Relaxed crystal structures

ZrTiF6 (R-3), relaxed in r2SCAN+rVV10:
{"group": "R-3", "cell": {"a": 5.696, "c": 14.18}, "sites": [["Zr", "3a", 0, 0, 0], ["Ti", "3b", 0, 0, 0.5], ["F", "18f", 0.2194, 0.3285, 0.0828]]}

HfTiF6 (R-3), relaxed in r2SCAN+rVV10:
{"group": "R-3", "cell": {"a": 5.199, "c": 14.776}, "sites": [["Hf", "3a", 0, 0, 0], ["Ti", "3b", 0, 0, 0.5], ["F", "18f", 0.2935, 0.3282, 0.0796]]}

ThTiI6 (R3), relaxed in r2SCAN+rVV10:
{"group": "R3", "cell": {"a": 7.305, "c": 20.973}, "sites": [["Ti", "3a", 0, 0, 0], ["Th", "3a", "1/3", "2/3", -0.0006], ["I", "9b", 0.319, 0.3163, 0.0839], ["I", "9b", -0.0061, 0.3145, -0.084]]}

LaTiI6 (R3), relaxed in r2SCAN+rVV10:
{"group": "R3", "cell": {"a": 7.481, "c": 20.361}, "sites": [["Ti", "3a", 0, 0, 0], ["La", "3a", "1/3", "2/3", -0.0039], ["I", "9b", 0.3041, 0.3037, 0.083], ["I", "9b", -0.0183, 0.2946, -0.0833]]}

ThTiI6 (R-3), relaxed in r2SCAN+rVV10:
{"group": "R-3", "cell": {"a": 7.364, "c": 20.313}, "sites": [["Th", "3a", 0, 0, 0], ["Ti", "3b", 0, 0, 0.5], ["I", "18f", 0.3414, 0.3439, 0.0864]]}

K3Ti3I14 (P-1), relaxed in r2SCAN+rVV10:
{"group": "P-1", "cell": {"a": 9.369, "b": 9.413, "c": 11.12, "alpha": 60.86, "beta": 88.46, "gamma": 108.67}, "sites": [["Ti", "1a", 0, 0, 0], ["Ti", "2i", 0.2694, -0.1094, 0.3193], ["K", "1h", 0.5, 0.5, 0.5], ["K", "2i", 0.3296, 0.6173, 0.9752], ["I", "2i", -0.0479, -0.1784, 0.2995], ["I", "2i", 0.3197, 0.0927, 0.0071], ["I", "2i", 0.005, 0.2914, 0.0022], ["I", "2i", 0.1816, -0.2918, 0.5922], ["I", "2i", 0.5731, -0.0403, 0.3099], ["I", "2i", 0.3129, 0.212, 0.2923], ["I", "2i", 0.2464, -0.3895, 0.2927]]}

Tl3Ti3I14 (P-1), relaxed in r2SCAN+rVV10:
{"group": "P-1", "cell": {"a": 9.328, "b": 9.24, "c": 10.731, "alpha": 61.08, "beta": 87.26, "gamma": 107.13}, "sites": [["Ti", "1a", 0, 0, 0], ["Ti", "2i", 0.2658, -0.11, 0.3224], ["Tl", "1h", 0.5, 0.5, 0.5], ["Tl", "2i", 0.3263, 0.5788, 0.9676], ["I", "2i", -0.0525, -0.19, 0.3092], ["I", "2i", 0.3168, 0.1144, 0.0013], ["I", "2i", -0.0191, 0.2805, 0.0197], ["I", "2i", 0.1858, -0.3153, 0.6069], ["I", "2i", 0.5681, -0.0299, 0.3047], ["I", "2i", 0.2829, 0.194, 0.3187], ["I", "2i", 0.2572, -0.3804, 0.2778]]}

Cu3Ti3I14 (P1), relaxed in r2SCAN+rVV10:
{"group": "P1", "cell": {"a": 9.118, "b": 9.118, "c": 8.812, "alpha": 89.47, "beta": 106.35, "gamma": 84.45}, "sites": [["Ti", "1a", 0, 0, 0], ["Ti", "1a", 0.3476, 0.2822, 0.1974], ["Ti", "1a", -0.3485, -0.2753, -0.2128], ["Cu", "1a", 0.1689, -0.0194, 0.5451], ["Cu", "1a", 0.5149, 0.2607, 0.7592], ["Cu", "1a", 0.4901, 0.7415, 0.246], ["I", "1a", 0.3247, -0.0208, 0.0962], ["I", "1a", -0.3285, 0.0234, -0.0926], ["I", "1a", 0.0173, 0.2866, 0.1127], ["I", "1a", -0.0212, -0.2875, -0.1136], ["I", "1a", -0.0067, -0.1102, 0.2916], ["I", "1a", -0.0061, 0.1054, -0.2966], ["I", "1a", 0.6439, 0.2358, 0.2871], ["I", "1a", -0.6559, -0.2374, -0.2882], ["I", "1a", 0.312, 0.5578, 0.2975], ["I", "1a", -0.3175, -0.5533, -0.3071], ["I", "1a", 0.3337, 0.1789, 0.4977], ["I", "1a", -0.3395, -0.1627, -0.4963], ["I", "1a", 0.3203, 0.3728, -0.1013], ["I", "1a", -0.331, -0.3709, 0.0892]]}

Li3Ti3Cl14 (P1), relaxed in r2SCAN+rVV10:
{"group": "P1", "cell": {"a": 7.882, "b": 8.063, "c": 7.844, "alpha": 89.93, "beta": 107.74, "gamma": 84.79}, "sites": [["Ti", "1a", 0, 0, 0], ["Ti", "1a", 0.3218, 0.2904, 0.2022], ["Ti", "1a", -0.3499, -0.2771, -0.1998], ["Li", "1a", 0.3178, -0.1214, 0.4086], ["Li", "1a", -0.3249, 0.1126, -0.4191], ["Li", "1a", -0.3577, 0.367, 0.0118], ["Cl", "1a", 0.3246, -0.0137, 0.1068], ["Cl", "1a", -0.3328, 0.0248, -0.1064], ["Cl", "1a", 0.001, 0.2907, 0.1097], ["Cl", "1a", -0.0245, -0.2813, -0.1117], ["Cl", "1a", -0.0037, -0.0896, 0.2796], ["Cl", "1a", -0.0086, 0.1025, -0.2798], ["Cl", "1a", 0.6388, 0.2492, 0.2929], ["Cl", "1a", -0.6524, -0.2297, -0.2897], ["Cl", "1a", 0.3086, 0.5496, 0.2947], ["Cl", "1a", -0.3329, -0.5466, -0.2811], ["Cl", "1a", 0.3386, 0.1752, 0.4853], ["Cl", "1a", -0.3478, -0.18, -0.4855], ["Cl", "1a", 0.321, 0.3577, -0.0801], ["Cl", "1a", -0.3352, -0.345, 0.0862]]}

Li3Ti3Cl14 (P1), relaxed in r2SCAN+U:
{"group": "P1", "cell": {"a": 8.033, "b": 8.358, "c": 7.933, "alpha": 89.2, "beta": 107.58, "gamma": 85.29}, "sites": [["Ti", "1a", 0, 0, 0], ["Ti", "1a", 0.3318, 0.2876, 0.2196], ["Ti", "1a", -0.3436, -0.2749, -0.1877], ["Li", "1a", 0.331, -0.1004, 0.4271], ["Li", "1a", -0.1744, 0.0117, -0.5405], ["Li", "1a", -0.3599, 0.3723, 0.0142], ["Cl", "1a", 0.324, -0.0069, 0.1211], ["Cl", "1a", -0.3205, 0.0105, -0.0934], ["Cl", "1a", 0.012, 0.2777, 0.1134], ["Cl", "1a", -0.0243, -0.2751, -0.1044], ["Cl", "1a", 0.01, -0.098, 0.2942], ["Cl", "1a", 0.0045, 0.1002, -0.2733], ["Cl", "1a", 0.6433, 0.2486, 0.2984], ["Cl", "1a", -0.6406, -0.2251, -0.2788], ["Cl", "1a", 0.3091, 0.5381, 0.2994], ["Cl", "1a", -0.3268, -0.5337, -0.2678], ["Cl", "1a", 0.3418, 0.18, 0.492], ["Cl", "1a", -0.3491, -0.1834, -0.4808], ["Cl", "1a", 0.3296, 0.3531, -0.0647], ["Cl", "1a", -0.3307, -0.3504, 0.0941]]}

Ag3Ti3I14 (P1), relaxed in r2SCAN+rVV10:
{"group": "P1", "cell": {"a": 9.136, "b": 9.536, "c": 9.023, "alpha": 91.01, "beta": 107.44, "gamma": 84.09}, "sites": [["Ti", "1a", 0, 0, 0], ["Ti", "1a", 0.3197, 0.2909, 0.2149], ["Ti", "1a", -0.3319, -0.2879, -0.1687], ["Ag", "1a", 0.3179, -0.0835, 0.4776], ["Ag", "1a", -0.2037, 0.0085, -0.5409], ["Ag", "1a", -0.3781, 0.3803, -0.0117], ["I", "1a", 0.3252, -0.0059, 0.1181], ["I", "1a", -0.3227, 0.0086, -0.096], ["I", "1a", 0.0014, 0.2759, 0.1259], ["I", "1a", -0.0123, -0.2789, -0.1086], ["I", "1a", 0.0089, -0.1067, 0.2977], ["I", "1a", 0.0125, 0.0997, -0.2754], ["I", "1a", 0.6435, 0.2525, 0.289], ["I", "1a", -0.6407, -0.253, -0.2495], ["I", "1a", 0.3005, 0.5524, 0.2973], ["I", "1a", -0.2994, -0.5521, -0.2771], ["I", "1a", 0.3517, 0.2044, 0.5112], ["I", "1a", -0.3641, -0.2034, -0.4867], ["I", "1a", 0.3014, 0.3606, -0.0829], ["I", "1a", -0.3086, -0.3477, 0.1234]]}

FeTiF6 (R-3), relaxed in r2SCAN+rVV10:
{"group": "R-3", "cell": {"a": 5.044, "c": 13.617}, "sites": [["Ti", "3a", 0, 0, 0], ["Fe", "3b", 0, 0, 0.5], ["F", "18f", 0.2856, 0.3199, 0.0802]]}
